Relaxed surfaces of ZrNbSn2Fe4 (P4/mmm)

Miller indices refer to the conventional cell with roughly a = 4.4 Å, c = 6.2 Å. A slab's termination, or an adsorbate's site, needn't be the most stable one. Unless it was free, the lattice is the bulk crystal's, which may come from another functional.

A (100) slab (24 Fe, 6 Nb, 12 Sn and 6 Zr atoms), relaxed in r2SCAN+rVV10 with the first 16 atoms held:
48
Lattice="6.2938 0 0 0 8.812 0 0 0 26.0128" pbc="T T F"
Fe 1.633 0.129 11.905
Fe 4.661 0.129 11.905
Sn 0 2.332 11.905
Nb 3.147 2.332 11.905
Fe 1.633 4.535 11.905
Fe 4.661 4.535 11.905
Sn 0 6.738 11.905
Nb 3.147 6.738 11.905
Zr 0 0.172 14.108
Sn 3.147 0.172 14.108
Fe 1.633 2.375 14.108
Fe 4.661 2.375 14.108
Zr 0 4.578 14.108
Sn 3.147 4.578 14.108
Fe 1.633 6.781 14.108
Fe 4.661 6.781 14.108
Fe 1.694 0.087 7.378
Fe 4.6 0.087 7.378
Sn 0 2.291 7.363
Fe 1.694 4.493 7.378
Fe 4.6 4.493 7.378
Sn 0 6.697 7.363
Nb 3.147 2.294 7.65
Nb 3.147 6.699 7.65
Zr 0 0.086 9.666
Sn 3.147 0.089 9.738
Fe 1.628 2.288 9.673
Fe 4.665 2.288 9.673
Zr 0 4.492 9.666
Sn 3.147 4.495 9.738
Fe 1.628 6.694 9.673
Fe 4.665 6.694 9.673
Sn 0 2.406 16.275
Nb 3.147 2.419 16.283
Sn 0 6.812 16.275
Nb 3.147 6.825 16.283
Fe 1.625 0.22 16.387
Fe 4.668 0.22 16.387
Fe 1.625 4.626 16.387
Fe 4.668 4.626 16.387
Fe 1.679 2.41 18.392
Fe 4.614 2.41 18.392
Fe 1.679 6.816 18.392
Fe 4.614 6.816 18.392
Zr 0 0.22 18.559
Zr 0 4.626 18.559
Sn 3.147 0.213 18.735
Sn 3.147 4.619 18.735

A (112) slab (24 Fe, 6 Nb, 12 Sn and 6 Zr atoms), relaxed in r2SCAN+rVV10:
48
Lattice="6.1698 0 0 0 8.8992 0 0 0 26.2084" pbc="T T F"
Sn 3.085 0.009 7.394
Fe 1.507 2.166 7.438
Fe 4.662 2.166 7.439
Sn 3.085 4.444 7.453
Zr 0 4.474 7.595
Fe 1.603 6.722 7.555
Fe 4.566 6.722 7.555
Nb 0 8.878 7.721
Zr 3.085 2.22 9.732
Fe 1.55 8.851 9.717
Fe 4.62 8.851 9.717
Sn 0 2.236 9.806
Fe 1.537 4.489 9.78
Fe 4.633 4.489 9.78
Sn 0 6.662 9.788
Nb 3.085 6.668 9.776
Zr 0 0.001 11.996
Sn 3.085 0.004 11.99
Fe 1.554 2.268 12.036
Fe 4.616 2.268 12.036
Sn 3.085 4.448 11.982
Nb 0 4.451 11.991
Fe 1.546 6.631 11.956
Fe 4.624 6.631 11.956
Sn 0 2.234 14.226
Nb 3.085 2.23 14.217
Fe 1.531 4.413 14.173
Fe 4.638 4.413 14.173
Sn 0 6.677 14.219
Zr 3.085 6.68 14.213
Fe 1.539 0.051 14.253
Fe 4.631 0.051 14.253
Nb 0 0.013 16.433
Sn 3.085 0.019 16.42
Fe 1.548 2.193 16.429
Fe 4.622 2.193 16.428
Sn 3.085 4.445 16.402
Zr 0 4.461 16.476
Fe 1.535 6.729 16.492
Fe 4.635 6.729 16.492
Nb 3.085 6.703 18.487
Zr 3.085 2.208 18.613
Fe 1.481 8.858 18.653
Fe 4.688 8.859 18.653
Sn 0 2.237 18.755
Fe 1.578 4.516 18.77
Fe 4.593 4.516 18.77
Sn 0 6.673 18.815

A (103) slab (48 Fe, 12 Nb, 24 Sn and 12 Zr atoms, net moment 0.9 μB), relaxed in r2SCAN+rVV10:
96
Lattice="8.812 0 0 -4.1475 14.6376 0 0 0 26.3646" pbc="T T F"
Sn 4.545 11.807 7.448
Sn 2.234 4.633 7.521
Fe 0.05 11.821 7.81
Fe 6.548 4.823 7.982
Fe 4.654 14.477 8.04
Fe 2.313 7.265 8.163
Zr -0.006 2.687 8.44
Zr 4.405 2.708 8.475
Nb 2.347 9.982 8.589
Nb -2.07 10.124 8.582
Fe -2.041 12.596 8.795
Fe 2.394 12.654 8.757
Fe 0.101 5.442 8.89
Fe 4.416 5.356 8.916
Sn 4.585 8.004 9.272
Sn 0.022 8.057 9.282
Sn 2.176 0.704 9.358
Sn 6.556 0.715 9.359
Fe 0.144 10.648 9.834
Fe 4.548 10.63 9.841
Fe 2.21 3.36 9.917
Fe 6.591 3.37 9.869
Nb 6.683 6.074 10.31
Zr 0.185 13.387 10.277
Nb 2.238 6.027 10.408
Zr 4.559 13.337 10.384
Fe -2.11 8.728 10.739
Fe 2.305 8.677 10.708
Fe -0.04 1.429 10.816
Fe 4.366 1.443 10.828
Sn -0.01 4.044 11.275
Sn 4.409 4.051 11.289
Sn -2.061 11.385 11.336
Sn 2.323 11.373 11.327
Fe 0.048 6.7 11.679
Fe 4.448 6.695 11.662
Fe -2.026 14.069 11.799
Fe 2.37 14.066 11.815
Nb 2.157 2.057 12.236
Nb 6.57 2.071 12.234
Zr 0.099 9.379 12.254
Zr 4.485 9.373 12.253
Fe 6.607 4.74 12.594
Fe 2.194 4.697 12.657
Fe 0.131 12.1 12.746
Fe 4.529 12.073 12.786
Sn 4.318 0.084 13.177
Sn 8.728 0.08 13.187
Sn 2.247 7.394 13.192
Sn 6.651 7.408 13.173
Fe -0.045 2.702 13.618
Fe 4.369 2.729 13.578
Fe -2.107 10.104 13.707
Fe 2.291 10.062 13.77
Zr -0.013 5.423 14.111
Zr 4.413 5.429 14.112
Nb -2.071 12.745 14.128
Nb 2.328 12.731 14.13
Fe 6.528 0.736 14.549
Fe 2.112 0.732 14.566
Fe 0.038 8.102 14.686
Fe 4.45 8.106 14.702
Sn 2.147 3.416 15.029
Sn 6.576 3.429 15.037
Sn 0.097 10.758 15.09
Sn 4.489 10.751 15.076
Fe 0.126 13.373 15.549
Fe 4.532 13.359 15.537
Fe 2.196 6.073 15.626
Fe 6.593 6.125 15.656
Zr 4.339 1.465 15.981
Nb -2.152 8.775 15.957
Zr -0.099 1.415 16.088
Nb 2.215 8.727 16.054
Fe -2.123 11.442 16.448
Fe -0.057 4.154 16.531
Fe 4.35 4.172 16.523
Fe 2.307 11.431 16.495
Sn -2.089 14.097 17.006
Sn 2.343 14.086 17.005
Sn 0.064 6.744 17.083
Sn 4.313 6.798 17.092
Fe 4.482 9.445 17.449
Fe -0.014 9.36 17.475
Fe 6.504 2.148 17.608
Fe 2.127 2.206 17.57
Nb 2.156 4.678 17.783
Nb 6.551 4.82 17.776
Zr 0.092 12.115 17.925
Zr 4.493 12.094 17.89
Fe 6.585 7.537 18.201
Fe 4.244 0.325 18.325
Fe 2.35 9.979 18.383
Fe 0.036 2.981 18.555
Sn -2.148 10.169 18.844
Sn 4.353 2.995 18.917

A (001) slab (32 Fe, 8 Nb, 16 Sn and 8 Zr atoms), relaxed in r2SCAN+rVV10 with the first 32 atoms held:
64
Lattice="8.812 0 0 0.1723 8.8103 0 0 0 25.9545" pbc="T T F"
Fe 2.203 0 10.528
Fe 6.609 0 10.528
Fe 0.043 2.203 10.528
Fe 4.449 2.203 10.528
Fe 2.289 4.405 10.528
Fe 6.695 4.405 10.528
Fe 0.129 6.608 10.528
Fe 4.535 6.608 10.528
Zr 0 0 12.161
Zr 4.406 0 12.161
Sn 2.246 2.203 12.161
Sn 6.652 2.203 12.161
Zr 0.086 4.405 12.161
Zr 4.492 4.405 12.161
Sn 2.332 6.608 12.161
Sn 6.738 6.608 12.161
Fe 2.203 0 13.794
Fe 6.609 0 13.794
Fe 0.043 2.203 13.794
Fe 4.449 2.203 13.794
Fe 2.289 4.405 13.794
Fe 6.695 4.405 13.794
Fe 0.129 6.608 13.794
Fe 4.535 6.608 13.794
Sn 0 0 15.308
Sn 4.406 0 15.308
Nb 2.246 2.203 15.308
Nb 6.652 2.203 15.308
Sn 0.086 4.405 15.308
Sn 4.492 4.405 15.308
Nb 2.332 6.608 15.308
Nb 6.738 6.608 15.308
Fe 6.667 0.231 7.395
Fe 4.682 2.254 7.395
Fe 2.347 4.636 7.395
Fe 0.362 6.659 7.395
Fe 8.788 2.084 7.468
Fe 6.575 4.342 7.468
Fe 4.468 6.489 7.468
Fe 2.255 8.747 7.468
Sn 4.405 -0.001 8.957
Nb 2.241 2.198 9.009
Sn 0.086 4.404 8.957
Sn 4.464 4.377 9.04
Nb 6.734 6.603 9.009
Sn 8.956 8.782 9.04
Nb 6.666 2.217 9.074
Nb 2.347 6.622 9.074
Fe 2.202 0 16.858
Fe 6.61 0 16.858
Fe 0.043 2.202 16.858
Fe 4.449 2.203 16.858
Fe 2.29 4.405 16.858
Fe 6.694 4.405 16.858
Fe 0.129 6.608 16.858
Fe 4.535 6.607 16.858
Zr 4.407 0.001 18.434
Zr 0.087 4.406 18.434
Zr 4.491 4.404 18.436
Zr 8.983 8.809 18.436
Sn 2.245 2.202 18.457
Sn 6.652 2.203 18.455
Sn 2.333 6.608 18.455
Sn 6.738 6.607 18.457

A (101) slab (24 Fe, 6 Nb, 12 Sn and 6 Zr atoms, net moment 0.4 μB), relaxed in r2SCAN+rVV10 with the first 20 atoms held:
48
Lattice="8.8135 0 0 4.3191 7.6809 0 0 0 25.8269" pbc="T T F"
Fe 2.248 1.362 11.109
Fe 4.408 5.202 11.109
Fe 6.74 1.314 11.177
Fe 8.9 5.154 11.177
Zr 4.494 2.626 12.045
Nb 8.901 2.626 12.045
Zr 6.654 6.467 12.045
Nb 11.061 6.467 12.045
Fe 0.089 0.098 12.913
Fe 2.248 3.939 12.913
Fe 4.581 0.05 12.982
Fe 6.74 3.891 12.982
Sn 2.335 1.363 13.85
Sn 6.742 1.363 13.85
Sn 4.494 5.203 13.85
Sn 8.901 5.203 13.85
Fe 8.902 2.675 14.718
Fe 11.062 6.515 14.718
Fe 4.581 2.627 14.786
Fe 6.74 6.468 14.786
Fe 4.295 2.872 7.089
Fe 6.426 6.275 7.066
Fe 6.525 3.984 7.614
Zr 8.859 5.206 8.408
Zr 6.641 1.258 8.46
Nb 2.341 1.323 8.607
Nb 4.392 5.202 8.555
Fe 4.443 2.598 9.329
Fe 8.875 2.605 9.346
Fe 6.587 6.439 9.319
Fe 11.048 6.432 9.478
Sn 4.512 0.027 10.23
Sn 0.081 0.079 10.17
Sn 2.23 3.894 10.172
Sn 6.685 3.883 10.302
Nb 4.573 0.098 15.57
Zr 0.179 0.103 15.709
Zr 2.332 3.926 15.715
Nb 6.742 3.94 15.678
Fe 6.73 1.402 16.63
Fe 4.565 5.196 16.648
Fe 8.882 5.281 16.645
Fe 2.464 1.315 16.706
Sn 8.943 2.679 17.395
Sn 11.152 6.496 17.44
Sn 4.606 2.722 17.498
Sn 6.665 6.439 17.505
Fe 4.583 0.116 18.067

A (102) slab (32 Fe, 8 Nb, 16 Sn and 8 Zr atoms, net moment 1.5 μB), relaxed in r2SCAN+rVV10:
64
Lattice="8.812 0 0 0.1723 10.8274 0 0 0 25.2425" pbc="T T F"
Sn 8.797 1.675 7.491
Fe 8.866 9.819 7.595
Zr 8.864 7.087 7.693
Fe 4.48 1.584 7.842
Fe 2.226 2.635 8.595
Fe 6.575 2.663 8.635
Sn 6.597 5.442 8.747
Sn 2.284 5.424 8.754
Fe 2.274 8.112 8.799
Fe 6.738 8.147 8.815
Nb 6.596 0.039 8.859
Nb 2.25 10.805 8.894
Sn 4.499 9.102 9.94
Fe 4.376 0.943 10.011
Fe 8.755 0.879 10.045
Zr 4.41 3.679 9.996
Zr 8.832 3.67 9.972
Fe 4.444 6.461 10.007
Fe 8.854 6.386 10.126
Sn 8.903 9.032 10.158
Sn 2.149 1.883 11.345
Fe 2.302 9.971 11.277
Fe 6.683 9.974 11.28
Sn 6.585 1.894 11.359
Fe 2.188 4.615 11.38
Fe 6.628 4.608 11.366
Nb 2.255 7.276 11.37
Nb 6.648 7.282 11.355
Zr 4.316 0.076 12.606
Zr 8.73 0.072 12.636
Fe 4.366 2.847 12.598
Sn 4.416 5.502 12.597
Sn 8.802 5.473 12.645
Fe 8.852 8.129 12.644
Fe 4.442 8.167 12.558
Fe 8.776 2.809 12.685
Nb 2.151 3.699 13.873
Nb 6.57 3.693 13.887
Fe 2.218 6.36 13.862
Fe 6.59 6.367 13.877
Sn 2.256 9.093 13.897
Sn 6.633 9.082 13.883
Fe 2.104 1.004 13.966
Fe 6.535 1.001 13.963
Sn 4.315 1.944 15.084
Fe 4.364 4.59 15.117
Fe 8.774 4.515 15.235
Zr 8.808 7.297 15.246
Fe 8.842 10.032 15.232
Fe 4.463 10.097 15.197
Sn 8.718 1.873 15.303
Zr 4.386 7.305 15.27
Nb 2.156 0.17 16.348
Nb 6.45 0.109 16.384
Fe 6.48 2.829 16.428
Fe 2.132 2.864 16.444
Sn 6.621 5.533 16.495
Sn 2.122 5.551 16.489
Fe 2.18 8.341 16.648
Fe 6.642 8.312 16.607
Fe 8.738 9.391 17.401
Zr 4.354 3.889 17.55
Fe 4.352 1.156 17.647
Sn 4.421 9.3 17.752

A (111) slab (32 Fe, 8 Nb, 16 Sn and 8 Zr atoms, net moment 1.6 μB), relaxed in r2SCAN+rVV10:
64
Lattice="6.1698 0 0 0 14.0724 0 0 0 26.2556" pbc="T T F"
Sn 0 2.892 7.42
Nb 3.082 2.81 7.725
Fe 1.514 0.828 8.182
Fe 4.654 0.833 8.18
Fe 1.712 8.044 8.319
Fe 4.433 8.045 8.264
Sn 6.168 12.634 8.788
Zr 0 5.648 8.866
Sn 3.079 5.668 8.89
Zr 3.08 12.692 8.924
Fe 4.606 10.394 9.433
Fe 1.569 10.404 9.456
Fe 1.538 3.499 9.587
Fe 4.63 3.494 9.587
Sn 3.083 1.418 10.35
Nb 6.169 1.406 10.327
Nb 3.086 8.433 10.442
Sn 6.168 8.419 10.353
Fe 1.513 6.36 11.036
Fe 4.654 6.359 11.036
Fe 1.552 13.409 10.988
Fe 4.618 13.412 10.989
Zr 3.084 4.234 11.734
Sn 6.169 4.225 11.724
Sn 3.087 11.25 11.694
Zr 6.169 11.246 11.669
Fe 1.536 2.064 12.396
Fe 4.634 2.064 12.396
Fe 1.535 9.114 12.453
Fe 4.638 9.112 12.452
Sn 0 14.07 13.097
Nb 3.084 14.07 13.103
Nb 0.001 7.043 13.153
Sn 3.085 7.043 13.158
Fe 1.55 11.998 13.803
Fe 4.617 12 13.803
Fe 1.549 4.976 13.86
Fe 4.621 4.976 13.86
Zr 0.001 2.806 14.522
Sn 3.086 2.815 14.532
Zr 3.086 9.866 14.587
Sn 6.168 9.862 14.561
Fe 1.572 0.68 15.22
Fe 4.601 0.681 15.219
Fe 1.533 7.703 15.268
Fe 4.637 7.7 15.267
Nb 6.169 12.68 15.814
Sn 0.002 5.622 15.906
Nb 3.086 5.634 15.929
Sn 3.086 12.694 15.903
Fe 1.547 3.541 16.669
Fe 4.625 3.546 16.668
Fe 1.516 10.709 16.799
Fe 4.649 10.718 16.822
Zr 0.005 8.42 17.331
Sn 0.006 1.372 17.366
Zr 3.085 1.392 17.39
Sn 3.087 8.479 17.467
Fe 1.373 13.069 17.937
Fe 4.822 13.067 17.992
Fe 1.571 6.212 18.074
Fe 4.601 6.207 18.076
Nb 0.003 4.23 18.531
Sn 3.085 4.148 18.835

A (113) slab (48 Fe, 12 Nb, 24 Sn and 12 Zr atoms), relaxed in r2SCAN+rVV10:
96
Lattice="6.1698 0 0 0 22.6871 0 0 0 25.4724" pbc="T T F"
Sn 3.085 22.657 7.494
Zr 0 22.598 7.601
Fe 1.562 2.158 7.905
Fe 4.608 2.158 7.905
Sn 3.085 4.372 8.157
Fe 1.521 13.235 8.156
Fe 4.649 13.24 8.157
Sn 0.001 15.531 8.282
Nb 0 4.316 8.469
Fe 1.499 6.534 8.591
Fe 4.671 6.534 8.591
Nb 3.085 15.525 8.634
Fe 1.586 17.7 8.683
Fe 4.584 17.7 8.683
Sn 3.085 8.801 9.123
Zr 0 8.791 9.241
Sn 0 19.993 9.203
Zr 3.085 20.056 9.178
Fe 1.614 11.044 9.656
Fe 4.556 11.045 9.656
Fe 1.519 22.242 9.728
Fe 4.651 22.242 9.728
Sn 0 1.712 10.099
Nb 3.085 1.739 10.093
Nb 0 13.084 10.273
Sn 3.085 13.098 10.346
Fe 1.546 3.894 10.41
Fe 4.623 3.894 10.41
Fe 1.532 15.231 10.595
Fe 4.638 15.232 10.595
Sn 0 6.143 10.918
Zr 3.085 6.141 10.853
Zr 0 17.432 10.979
Sn 3.085 17.455 11.039
Fe 1.534 8.357 11.414
Fe 4.635 8.357 11.414
Fe 1.556 19.667 11.432
Fe 4.614 19.667 11.432
Sn 0 10.48 11.886
Nb 3.085 10.461 11.911
Nb 0 21.8 11.861
Sn 3.085 21.798 11.874
Fe 1.555 1.262 12.225
Fe 4.615 1.262 12.225
Fe 1.525 12.595 12.395
Fe 4.645 12.595 12.395
Zr 0 3.484 12.632
Sn 3.085 3.497 12.637
Sn 0 14.831 12.836
Zr 3.085 14.843 12.84
Fe 1.56 5.733 13.077
Fe 4.609 5.733 13.077
Fe 1.53 17.065 13.247
Fe 4.64 17.066 13.247
Sn 3.085 7.848 13.587
Nb 0 7.866 13.561
Sn 0 19.217 13.598
Nb 3.085 19.214 13.611
Fe 1.529 21.348 14.04
Fe 4.641 21.348 14.04
Fe 1.551 9.971 14.059
Fe 4.619 9.971 14.059
Sn 0 0.872 14.434
Zr 3.085 0.896 14.494
Zr 0 12.186 14.62
Sn 3.085 12.184 14.554
Fe 1.553 3.097 14.877
Fe 4.617 3.096 14.877
Sn 0 5.229 15.126
Fe 1.539 14.434 15.062
Fe 4.631 14.434 15.062
Nb 3.085 5.244 15.199
Nb 0 16.589 15.379
Sn 3.085 16.616 15.373
Fe 1.566 18.772 15.744
Fe 4.604 18.772 15.744
Fe 1.471 7.283 15.816
Fe 4.698 7.283 15.816
Zr 3.085 9.536 16.231
Sn 0 9.527 16.349
Zr 0 20.958 16.294
Sn 3.085 21.021 16.27
Fe 1.499 0.628 16.789
Fe 4.671 0.628 16.789
Nb 0 2.802 16.838
Fe 1.586 11.794 16.882
Fe 4.583 11.794 16.882
Nb 3.085 14.011 17.003
Sn 3.084 2.797 17.191
Fe 1.564 5.092 17.316
Fe 4.605 5.088 17.316
Sn 0 13.956 17.315
Fe 1.523 16.17 17.567
Fe 4.647 16.17 17.567
Zr 3.085 18.417 17.872
Sn 0 18.358 17.978

A (110) slab (16 Fe, 4 Nb, 8 Sn and 4 Zr atoms), relaxed in r2SCAN+rVV10 with the first 16 atoms held:
32
Lattice="6.1698 0 0 0 6.2938 0 0 0 26.0103" pbc="T T F"
Zr 0 0 10.646
Sn 3.085 0 10.646
Sn 0 3.147 10.646
Nb 3.085 3.147 10.646
Fe 1.542 1.633 12.219
Fe 4.627 1.633 12.219
Fe 1.542 4.661 12.219
Fe 4.627 4.661 12.219
Sn 0 0 13.792
Zr 3.085 0 13.792
Nb 0 3.147 13.792
Sn 3.085 3.147 13.792
Fe 1.542 1.633 15.365
Fe 4.627 1.633 15.365
Fe 1.542 4.661 15.365
Fe 4.627 4.661 15.365
Sn 3.085 3.147 7.398
Sn 0 0 7.46
Zr 3.085 0 7.501
Nb 0 3.147 7.645
Fe 1.55 1.633 9.028
Fe 4.62 1.633 9.028
Fe 1.55 4.66 9.028
Fe 4.62 4.66 9.028
Nb 3.085 3.147 16.836
Sn 3.085 0 16.948
Sn 0 3.147 16.938
Zr 0 0 17.005
Fe 1.683 1.835 18.575
Fe 4.487 1.835 18.575
Fe 1.683 4.458 18.575
Fe 4.487 4.458 18.575

A (211) slab (48 Fe, 12 Nb, 24 Sn and 12 Zr atoms), relaxed in r2SCAN+rVV10 with the first 36 atoms held:
96
Lattice="8.8135 0 0 4.1437 14.6387 0 0 0 26.3258" pbc="T T F"
Fe 2.246 3.342 11.287
Fe 6.568 3.418 11.251
Fe 4.233 10.737 11.251
Fe 8.725 10.662 11.287
Zr 2.16 6.045 11.743
Nb 6.566 6.045 11.743
Nb 4.231 13.365 11.743
Zr 8.638 13.365 11.743
Fe 4.408 1.429 12.198
Fe 8.9 1.353 12.234
Fe 6.565 8.673 12.234
Fe 10.887 8.748 12.198
Sn 4.407 4.056 12.69
Sn 8.814 4.056 12.69
Sn 6.479 11.375 12.69
Sn 10.885 11.375 12.69
Fe 8.727 6.759 13.145
Fe 6.392 14.078 13.145
Fe 4.406 6.684 13.181
Fe 10.884 14.003 13.181
Nb 2.247 2.067 13.636
Zr 6.654 2.067 13.636
Zr 4.319 9.386 13.636
Nb 8.726 9.386 13.636
Fe 2.246 4.694 14.128
Fe 6.568 4.77 14.092
Fe 8.725 12.014 14.128
Fe 4.233 12.089 14.092
Sn 0.088 0.078 14.583
Sn 4.494 0.078 14.583
Sn 2.16 7.397 14.583
Sn 6.566 7.397 14.583
Fe 4.408 2.781 15.039
Fe 10.887 10.1 15.039
Fe 8.9 2.705 15.074
Fe 6.565 10.025 15.074
Fe 4.424 1.16 7.291
Fe 10.902 8.479 7.291
Zr 4.317 6.705 8.013
Zr 10.795 14.024 8.013
Nb 8.83 6.692 8.165
Nb 6.495 14.011 8.165
Fe 2.283 1.911 8.393
Fe 6.38 1.937 8.427
Fe 8.761 9.23 8.393
Fe 4.045 9.257 8.427
Sn 6.565 4.662 8.799
Sn 4.23 11.981 8.799
Sn 2.182 4.654 8.876
Sn 8.66 11.973 8.876
Fe 6.584 7.306 9.335
Fe 4.25 14.625 9.335
Fe 4.445 0.025 9.43
Fe 2.11 7.345 9.43
Zr 8.797 2.716 9.781
Zr 6.462 10.036 9.781
Nb 4.386 2.7 9.854
Nb 10.864 10.019 9.854
Fe 4.411 5.349 10.295
Fe 8.725 5.425 10.296
Fe 6.39 12.745 10.296
Fe 10.89 12.668 10.295
Sn 2.234 0.727 10.833
Sn 6.682 0.706 10.835
Sn 4.347 8.026 10.835
Sn 8.713 8.046 10.833
Nb 4.42 5.415 15.511
Zr 8.819 5.41 15.535
Zr 6.484 12.729 15.535
Nb 10.899 12.734 15.511
Fe 6.723 0.726 16.006
Fe 2.263 0.807 15.995
Fe 4.388 8.046 16.006
Fe 8.742 8.126 15.995
Sn 2.243 3.428 16.413
Sn 8.721 10.747 16.413
Sn 6.632 3.41 16.544
Sn 4.297 10.73 16.544
Fe 6.57 6.074 17.049
Fe 4.235 13.394 17.049
Fe 2.294 6.008 17.09
Fe 8.772 13.327 17.09
Nb 8.903 1.442 17.334
Nb 6.568 8.762 17.334
Zr 4.502 1.429 17.442
Zr 10.981 8.748 17.442
Fe 8.909 4.087 17.947
Fe 4.297 4.28 17.913
Fe 6.574 11.406 17.947
Fe 10.776 11.6 17.913
Sn 8.784 6.812 18.386
Sn 4.456 6.902 18.411
Sn 6.449 14.132 18.386
Sn 10.934 14.221 18.411
Fe 2.173 2.199 18.738
Fe 8.651 9.519 18.738

A (110) slab (32 Fe, 8 Nb, 16 Sn and 8 Zr atoms), relaxed in r2SCAN+rVV10:
64
Lattice="6.1698 0 0 0 12.5876 0 0 0 27.5832" pbc="T T F"
Fe 1.693 1.872 7.504
Fe 4.477 1.871 7.505
Fe 1.693 4.422 7.504
Fe 4.477 4.422 7.505
Zr 0 6.309 9.016
Sn 3.085 6.326 9.021
Sn 0 9.441 8.978
Zr 0 12.572 9.016
Sn 3.085 12.555 9.021
Sn 0 3.147 9.133
Nb 3.085 9.441 9.206
Nb 3.085 3.147 9.256
Fe 1.51 1.563 10.648
Fe 4.659 1.563 10.648
Fe 1.51 4.731 10.648
Fe 4.659 4.731 10.648
Fe 1.55 7.947 10.605
Fe 4.62 7.947 10.606
Fe 1.55 10.935 10.605
Fe 4.62 10.935 10.606
Nb 0 3.147 12.223
Sn 3.085 3.147 12.235
Sn 0 6.322 12.223
Zr 3.085 6.296 12.213
Nb 0 9.441 12.216
Sn 3.085 9.441 12.235
Sn 0 12.56 12.223
Zr 3.085 12.586 12.213
Fe 1.537 1.63 13.781
Fe 4.633 1.63 13.781
Fe 1.537 4.664 13.781
Fe 4.633 4.664 13.781
Fe 1.548 7.924 13.802
Fe 4.622 7.924 13.802
Fe 1.548 10.958 13.802
Fe 4.622 10.957 13.802
Sn 0 3.147 15.348
Sn 0 9.441 15.349
Zr 0 0.002 15.37
Sn 3.085 0.028 15.36
Nb 3.085 3.147 15.367
Zr 0 6.292 15.37
Sn 3.085 6.266 15.36
Nb 3.085 9.441 15.36
Fe 1.575 7.857 16.935
Fe 4.596 7.857 16.936
Fe 1.575 11.025 16.935
Fe 4.596 11.025 16.936
Fe 1.535 1.653 16.978
Fe 4.634 1.653 16.978
Fe 1.535 4.641 16.978
Fe 4.634 4.641 16.978
Nb 0 9.441 18.328
Nb 0 3.147 18.377
Sn 3.085 9.441 18.45
Sn 0 0.032 18.562
Zr 3.085 0.016 18.567
Sn 3.085 3.147 18.605
Sn 0 6.261 18.562
Zr 3.085 6.278 18.567
Fe 1.392 8.165 20.079
Fe 4.778 8.165 20.078
Fe 1.392 10.716 20.079
Fe 4.778 10.716 20.078
